Relaxed structures from a DFT study of the gas-phase reaction HfCp2Cl2 + SiH(OSiH3)3 → Hf(Si(OSiH3)3)Cp2Cl + HCl; second reactant: a molecular model of a hydride, surface modeled: silica

They can include metastable forms and fragments. Learned potentials proposed many of the starting structures.

A free molecule (10 C, 1 Cl, 19 H, 1 Hf, 3 O and 4 Si atoms, singlet), relaxed in ωB97X-D3(BJ):
38
pbc="F F F"
Hf 1.364 -0.721 0.259
C -0.013 -2.645 1.015
H -0.589 -3.207 0.281
C 1.319 -2.911 1.423
H 1.953 -3.719 1.061
C 1.678 -1.944 2.399
H 2.646 -1.859 2.894
C 0.568 -1.087 2.595
H 0.536 -0.222 3.256
C -0.481 -1.52 1.745
H -1.484 -1.1 1.702
C 2.091 0.093 -1.992
H 2.072 1.169 -2.158
C 3.166 -0.654 -1.466
H 4.133 -0.252 -1.165
C 2.743 -2.003 -1.327
H 3.352 -2.831 -0.967
C 1.405 -2.089 -1.807
H 0.801 -2.994 -1.862
C 0.998 -0.794 -2.21
H 0.037 -0.529 -2.647
Cl 2.475 1.175 1.204
Si -0.932 2.777 2.01
H 0.027 3.648 1.284
H -0.288 2.265 3.248
H -2.13 3.569 2.388
O -1.416 1.52 1.076
Si -0.804 0.732 -0.254
O -0.525 1.919 -1.377
Si -1.377 3.21 -1.916
H -0.44 4.134 -2.603
H -2.036 3.923 -0.79
H -2.424 2.774 -2.879
O -2.109 -0.132 -0.808
Si -3.706 0.047 -0.474
H -4.471 -0.796 -1.428
H -4.135 1.462 -0.621
H -4.003 -0.408 0.911

The reactants' complex (10 C, 2 Cl, 20 H, 1 Hf, 3 O and 4 Si atoms, singlet), relaxed in ωB97X-D3(BJ):
40
pbc="F F F"
Hf -1.592 1.573 0.435
C -2.769 2.206 -1.652
H -3.855 2.289 -1.645
C -1.853 3.261 -1.412
H -2.114 4.28 -1.133
C -0.545 2.742 -1.518
H 0.38 3.287 -1.338
C -0.644 1.365 -1.865
H 0.193 0.683 -2.008
C -2.014 1.038 -1.959
H -2.421 0.062 -2.219
C -3.552 0.88 1.828
H -4.238 1.663 2.149
C -2.392 0.455 2.529
H -2.032 0.859 3.474
C -1.766 -0.556 1.762
H -0.843 -1.07 2.02
C -2.509 -0.731 0.571
H -2.281 -1.441 -0.223
C -3.626 0.152 0.62
H -4.405 0.243 -0.136
Cl -1.94 3.603 1.679
Cl 0.724 1.227 1.07
Si 3.302 0.734 -1.242
H 3.823 0.835 0.141
H 4.433 0.517 -2.18
H 2.598 1.981 -1.623
O 2.266 -0.535 -1.393
Si 1.636 -1.741 -0.508
H 0.179 -1.574 -0.41
O 1.906 -3.152 -1.271
Si 3.098 -4.283 -1.246
H 4.432 -3.632 -1.313
H 2.915 -5.165 -2.424
H 3.012 -5.091 -0.003
O 2.343 -1.821 0.947
Si 2.496 -1.367 2.515
H 1.164 -1.3 3.165
H 3.187 -0.063 2.625
H 3.304 -2.413 3.192
